Relaxed crystal structures

CaEuTi2O6 (Cmmm), relaxed in r2SCAN:
{"group": "Cmmm", "cell": {"a": 7.64, "b": 7.692, "c": 3.923}, "sites": [["Ca", "2a", 0, 0, 0], ["Eu", "2b", 0.5, 0, 0], ["Ti", "4f", 0.25, 0.25, 0.5], ["O", "4e", 0.25, 0.25, 0], ["O", "4h", 0.2004, 0, 0.5], ["O", "4j", 0, 0.2984, 0.5]]}

Ca2TiTaO6 (P21/c), relaxed in r2SCAN:
{"group": "P2_1/n", "cell": {"a": 5.453, "b": 5.568, "c": 7.759, "beta": 89.52}, "sites": [["Ca", "4e", 0.9889, 0.0504, 0.2477], ["Ti", "2c", 0, 0.5, 0], ["Ta", "2b", 0.5, 0, 0], ["O", "4e", 0.0873, 0.4776, 0.2509], ["O", "4e", 0.7013, 0.293, 0.045], ["O", "4e", 0.2071, 0.202, 0.9547]]}

NaCa2TiO4 (Cmmm), relaxed in r2SCAN:
{"group": "Cmmm", "cell": {"a": 9.162, "b": 6.651, "c": 3.265}, "sites": [["Ti", "2a", 0, 0, 0], ["Na", "2b", 0.5, 0, 0], ["Ca", "4f", 0.25, 0.25, 0.5], ["O", "4g", 0.2209, 0, 0], ["O", "4j", 0, 0.2176, 0.5]]}

Na3Ca2Ti3O8 (R-3m), relaxed in r2SCAN:
{"group": "R-3m", "cell": {"a": 6.328, "c": 16.042}, "sites": [["Ca", "3a", 0, 0, 0], ["Ca", "3b", 0, 0, 0.5], ["Ti", "9e", 0.5, 0, 0], ["Na", "9d", 0.5, 0, 0.5], ["O", "6c", 0, 0, 0.2644], ["O", "18h", 0.4876, 0.5124, 0.2638]]}

NaCa3TiO5 (C2/m), relaxed in r2SCAN:
{"group": "C2/m", "cell": {"a": 23.333, "b": 3.255, "c": 6.749, "beta": 97.82}, "sites": [["Ca", "2a", 0, 0, 0], ["Ca", "2c", 0, 0, 0.5], ["Ca", "4i", 0.6042, 0, 0.3019], ["Ca", "4i", 0.606, 0, 0.7969], ["Ti", "4i", 0.2035, 0, 0.0974], ["Na", "4i", 0.2036, 0, 0.5929], ["O", "4i", 0.4995, 0, 0.2455], ["O", "4i", 0.1089, 0, 0.0512], ["O", "4i", 0.1022, 0, 0.5486], ["O", "4i", 0.7072, 0, 0.8907], ["O", "4i", 0.7017, 0, 0.2895]]}

NaCa2TiO4 (C2/c), relaxed in r2SCAN:
{"group": "C2/c", "cell": {"a": 6.568, "b": 12.889, "c": 5.597, "beta": 123.98}, "sites": [["Ti", "4e", 0, 0.0618, 0.25], ["Na", "4e", 0, 0.56, 0.25], ["Ca", "4e", 0, 0.3189, 0.25], ["Ca", "4e", 0, 0.8122, 0.25], ["O", "8f", 0.2043, 0.0572, 0.6815], ["O", "8f", 0.2327, 0.182, 0.2485]]}

NaCa3TiO5 (C2/m), relaxed in r2SCAN:
{"group": "C2/m", "cell": {"a": 5.729, "b": 16.323, "c": 5.718, "beta": 108.93}, "sites": [["Na", "4g", 0, 0.4029, 0], ["Ca", "2a", 0, 0, 0], ["Ca", "2d", 0, 0.5, 0.5], ["Ca", "4g", 0, 0.2019, 0], ["Ca", "4h", 0, 0.2996, 0.5], ["Ti", "4h", 0, 0.0973, 0.5], ["O", "4i", 0.2189, 0, 0.7184], ["O", "8j", 0.2152, 0.0997, 0.2829], ["O", "8j", 0.2357, 0.1952, 0.7397]]}

Na2CaTi2O5 (C2/m), relaxed in r2SCAN:
{"group": "C2/m", "cell": {"a": 5.394, "b": 15.444, "c": 5.695, "beta": 108.15}, "sites": [["Ca", "2a", 0, 0, 0], ["Ca", "2d", 0, 0.5, 0.5], ["Ti", "4g", 0, 0.2091, 0], ["Ti", "4g", 0, 0.3939, 0], ["Na", "4h", 0, 0.1051, 0.5], ["Na", "4h", 0, 0.2943, 0.5], ["O", "4i", 0.7085, 0, 0.2142], ["O", "8j", 0.7419, 0.1998, 0.2122], ["O", "8j", 0.762, 0.392, 0.2118]]}

CaTi3O5 (Cmcm), relaxed in r2SCAN:
{"group": "Cmcm", "cell": {"a": 3.048, "b": 9.918, "c": 12.666}, "sites": [["Ca", "4c", 0, 0.5185, 0.25], ["Ti", "4a", 0, 0, 0], ["Ti", "8f", 0, 0.2654, 0.105], ["O", "4c", 0, 0.1924, 0.25], ["O", "8f", 0, 0.3679, 0.5511], ["O", "8f", 0, 0.0983, 0.639]]}
